Relaxed structures: NaZrS2

Films of NaZrS2 with (11-20) faces were cut to different thicknesses. Each has the bulk's composition, and bare surfaces. The in-plane lattice was held at the bulk's, and all atoms relaxed.

NaZrS2 (R-3m), relaxed in r2SCAN:
{"group": "R-3m", "cell": {"a": 3.677, "c": 20.301}, "sites": [["Na", "3a", 0, 0, 0], ["S", "6c", 0, 0, 0.2421], ["Zr", "3b", 0, 0, 0.5]]}

NaZrS2 (R-3m), relaxed in PBEsol:
{"group": "R-3m", "cell": {"a": 3.622, "c": 20.364}, "sites": [["Na", "3a", 0, 0, 0], ["S", "6c", 0, 0, 0.2419], ["Zr", "3b", 0, 0, 0.5]]}

NaZrS2 (R-3m), relaxed in r2SCAN+SOC:
{"group": "R-3m", "cell": {"a": 3.677, "c": 20.302}, "sites": [["Na", "3a", 0, 0, 0], ["S", "6c", 0, 0, 0.2421], ["Zr", "3b", 0, 0, 0.5]]}

The (11-20) surface of NaZrS2 (R-3m), 3.6 Å film, relaxed in r2SCAN:
8
Lattice="7.0921 -0.0359 0 -1.8751 6.0857 0 0 0 14.8112" pbc="T T F"
S 1.557 1.219 6.267
S 3.66 4.83 6.267
Na -0.938 3.043 6.526
Zr 3.546 -0.018 7.235
Zr 2.609 3.025 7.577
Na 0 0 8.285
S 4.597 1.788 8.544
S 0.62 4.262 8.544

The (11-20) surface of NaZrS2 (R-3m), 3.6 Å film, relaxed in PBEsol:
8
Lattice="7.1027 0.0001 0 -1.8475 5.9959 0 0 0 14.8112" pbc="T T F"
S 1.583 1.193 6.267
S 3.673 4.803 6.267
Na -0.924 2.998 6.521
Zr 3.551 0 7.252
Zr 2.628 2.998 7.559
Na 0 0 8.29
S 4.596 1.805 8.544
S 0.659 4.191 8.544

The (11-20) surface of NaZrS2 (R-3m), 3.6 Å film, relaxed in r2SCAN+SOC:
8
Lattice="7.0924 -0.036 0 -1.8753 6.0862 0 0 0 14.8112" pbc="T T F"
S 1.56 1.217 6.266
S 3.657 4.833 6.266
Na -0.938 3.043 6.526
Zr 3.546 -0.018 7.237
Zr 2.609 3.025 7.574
Na 0 0 8.285
S 4.594 1.79 8.545
S 0.623 4.26 8.545

The (11-20) surface of NaZrS2 (R-3m), 5.4 Å film, relaxed in r2SCAN:
12
Lattice="7.0921 -0.0359 0 -1.8751 6.0857 0 0 0 16.6225" pbc="T T F"
Na -0.938 3.043 6.28
S 1.649 1.507 6.383
S 3.568 4.543 6.383
Zr 3.546 -0.018 6.897
Na 0 0 8.311
S 4.826 1.655 8.311
Zr 2.609 3.025 8.311
S 0.391 4.395 8.311
Zr 3.546 -0.018 9.725
S 1.649 1.507 10.24
S 3.568 4.543 10.24
Na -0.938 3.043 10.343

The (11-20) surface of NaZrS2 (R-3m), 5.4 Å film, relaxed in PBEsol:
12
Lattice="7.1027 0.0001 0 -1.8475 5.9959 0 0 0 16.6225" pbc="T T F"
Na -0.924 2.998 6.295
S 1.665 1.506 6.388
S 3.59 4.491 6.388
Zr 3.551 0 6.898
Na 0 0 8.311
S 4.826 1.645 8.311
Zr 2.628 2.998 8.311
S 0.429 4.351 8.311
Zr 3.551 0 9.724
S 1.665 1.506 10.235
S 3.59 4.491 10.235
Na -0.924 2.998 10.327

The (11-20) surface of NaZrS2 (R-3m), 5.4 Å film, relaxed in r2SCAN+SOC:
12
Lattice="7.0924 -0.036 0 -1.8753 6.0862 0 0 0 16.6225" pbc="T T F"
Na -0.938 3.043 6.28
S 1.65 1.507 6.383
S 3.567 4.543 6.383
Zr 3.546 -0.018 6.897
Na 0 0 8.311
S 4.826 1.655 8.311
Zr 2.609 3.025 8.311
S 0.391 4.395 8.311
Zr 3.546 -0.018 9.725
S 1.65 1.507 10.24
S 3.567 4.543 10.24
Na -0.938 3.043 10.342

The (11-20) surface of NaZrS2 (R-3m), 7.2 Å film, relaxed in r2SCAN:
16
Lattice="7.0921 -0.0359 0 -1.8751 6.0857 0 0 0 18.4337" pbc="T T F"
S 1.696 1.479 6.305
S 3.521 4.57 6.305
Na -0.938 3.043 6.363
Zr 3.546 -0.018 6.959
Na 0 0 8.004
Zr 2.609 3.025 8.274
S 4.775 1.579 8.369
S 0.442 4.471 8.369
S 1.38 1.428 10.064
S 3.837 4.622 10.064
Zr 3.546 -0.018 10.16
Na -0.938 3.043 10.429
Zr 2.609 3.025 11.475
Na 0 0 12.071
S 4.458 1.528 12.129
S 0.759 4.522 12.129

The (11-20) surface of NaZrS2 (R-3m), 7.2 Å film, relaxed in PBEsol:
16
Lattice="7.1027 0.0001 0 -1.8475 5.9959 0 0 0 18.4337" pbc="T T F"
S 1.706 1.483 6.328
S 3.549 4.513 6.328
Na -0.924 2.998 6.397
Zr 3.551 0 6.975
Na 0 0 8.001
Zr 2.628 2.998 8.282
S 4.784 1.568 8.389
S 0.471 4.428 8.389
S 1.395 1.43 10.045
S 3.86 4.566 10.045
Zr 3.551 0 10.152
Na -0.924 2.998 10.433
Zr 2.628 2.998 11.459
Na 0 0 12.037
S 4.473 1.515 12.105
S 0.782 4.481 12.105

The (11-20) surface of NaZrS2 (R-3m), 7.2 Å film, relaxed in r2SCAN+SOC:
16
Lattice="7.0924 -0.036 0 -1.8753 6.0862 0 0 0 18.4337" pbc="T T F"
S 1.696 1.479 6.305
S 3.521 4.571 6.305
Na -0.938 3.043 6.363
Zr 3.546 -0.018 6.959
Na 0 0 8.004
Zr 2.609 3.025 8.273
S 4.775 1.579 8.37
S 0.442 4.471 8.37
S 1.38 1.428 10.064
S 3.837 4.622 10.064
Zr 3.546 -0.018 10.16
Na -0.938 3.043 10.429
Zr 2.609 3.025 11.475
Na 0 0 12.071
S 4.459 1.528 12.129
S 0.758 4.522 12.129

The (11-20) surface of NaZrS2 (R-3m), 9.1 Å film, relaxed in r2SCAN:
20
Lattice="7.0921 -0.0359 0 -1.8751 6.0857 0 0 0 20.245" pbc="T T F"
S 1.674 1.473 6.346
Na -0.938 3.043 6.328
S 3.543 4.577 6.346
Zr 3.546 -0.018 6.989
Na 0 0 8.138
S 4.796 1.585 8.328
Zr 2.609 3.025 8.271
S 0.421 4.465 8.328
Zr 3.546 -0.018 10.122
S 1.474 1.573 10.122
Na -0.938 3.043 10.122
S 3.743 4.477 10.122
S 4.796 1.585 11.917
S 0.421 4.465 11.917
Zr 2.609 3.025 11.974
Na 0 0 12.107
Zr 3.546 -0.018 13.256
S 1.674 1.473 13.899
Na -0.938 3.043 13.917
S 3.543 4.577 13.899

The (11-20) surface of NaZrS2 (R-3m), 9.1 Å film, relaxed in PBEsol:
20
Lattice="7.1027 0.0001 0 -1.8475 5.9959 0 0 0 20.245" pbc="T T F"
S 1.688 1.479 6.381
Na -0.924 2.998 6.369
S 3.567 4.517 6.381
Zr 3.551 0 7.007
Na 0 0 8.136
Zr 2.628 2.998 8.32
S 4.798 1.575 8.359
S 0.458 4.421 8.359
Zr 3.551 0 10.122
S 1.477 1.553 10.122
Na -0.924 2.998 10.122
S 3.778 4.443 10.122
S 4.798 1.575 11.886
Zr 2.628 2.998 11.925
S 0.458 4.421 11.886
Na 0 0 12.109
Zr 3.551 0 13.238
S 1.688 1.479 13.864
Na -0.924 2.998 13.876
S 3.567 4.517 13.864

The (11-20) surface of NaZrS2 (R-3m), 9.1 Å film, relaxed in r2SCAN+SOC:
20
Lattice="7.0924 -0.036 0 -1.8753 6.0862 0 0 0 20.245" pbc="T T F"
S 1.673 1.472 6.345
Na -0.938 3.043 6.328
S 3.544 4.578 6.345
Zr 3.546 -0.018 6.99
Na 0 0 8.138
S 4.796 1.585 8.327
Zr 2.609 3.025 8.268
S 0.421 4.465 8.327
Zr 3.546 -0.018 10.122
S 1.475 1.574 10.122
Na -0.938 3.043 10.122
S 3.742 4.477 10.122
S 4.796 1.585 11.918
S 0.421 4.465 11.918
Zr 2.609 3.025 11.977
Na 0 0 12.107
Zr 3.546 -0.018 13.255
S 1.673 1.472 13.899
Na -0.938 3.043 13.917
S 3.544 4.578 13.899
